Relaxed structures: I41/amd YSi2(001) on I41md TaAs(001)

4 cells of YSi2(001) on 5 of TaAs(001), with [010] along [2-10]; the film is strained by −2.8% and −2.8% in the plane and +3.7% along its normal. The learned potential PET-MAD placed the film on the substrate, for up to three pairs of terminations. DFT then relaxed up to 6 Å on each side of the interface, with the rest of the substrate held and the rest of the film rigid, and the same atoms of each slab alone.

The strained slab of I41/amd YSi2(001) alone (32 Si and 16 Y atoms), relaxed in r2SCAN+rVV10:
48
Lattice="3.4374 6.8749 0 -6.8749 3.4374 0 0 0 26.88" pbc="T T F"
Si -0.786 3.24 6.72
Si -4.224 4.959 6.72
Si 0.933 6.678 6.72
Si -2.505 8.397 6.72
Y 0.073 0.662 7.842
Y -3.364 2.381 7.842
Y 1.792 4.1 7.842
Y -1.645 5.818 7.842
Si -0.786 3.24 9.011
Si -4.223 4.959 9.011
Si 0.933 6.678 9.011
Si -2.504 8.396 9.011
Si 0.933 2.381 10.352
Si -2.504 4.1 10.352
Si 2.652 5.818 10.352
Si -0.786 7.537 10.352
Y -1.645 1.522 11.585
Y -5.082 3.24 11.585
Y 0.074 4.959 11.585
Y -3.363 6.678 11.585
Si 0.936 2.381 12.767
Si -2.502 4.1 12.767
Si 2.654 5.819 12.767
Si -0.783 7.537 12.767
Si 0.071 0.665 14.105
Si -3.367 2.384 14.105
Si 1.789 4.103 14.105
Si -1.648 5.822 14.105
Y -0.788 3.243 15.25
Y -4.225 4.962 15.25
Y 0.931 6.681 15.25
Y -2.507 8.399 15.25
Si 0.072 0.662 16.455
Si -3.366 2.38 16.455
Si 1.79 4.099 16.455
Si -1.647 5.818 16.455
Si -1.64 1.53 17.766
Si -5.078 3.248 17.766
Si 0.078 4.967 17.766
Si -3.359 6.686 17.766
Y 0.938 2.384 18.939
Y -2.499 4.103 18.939
Y 2.657 5.822 18.939
Y -0.781 7.54 18.939
Si -1.636 1.524 20.074
Si -5.074 3.242 20.074
Si 0.083 4.961 20.074
Si -3.355 6.68 20.074
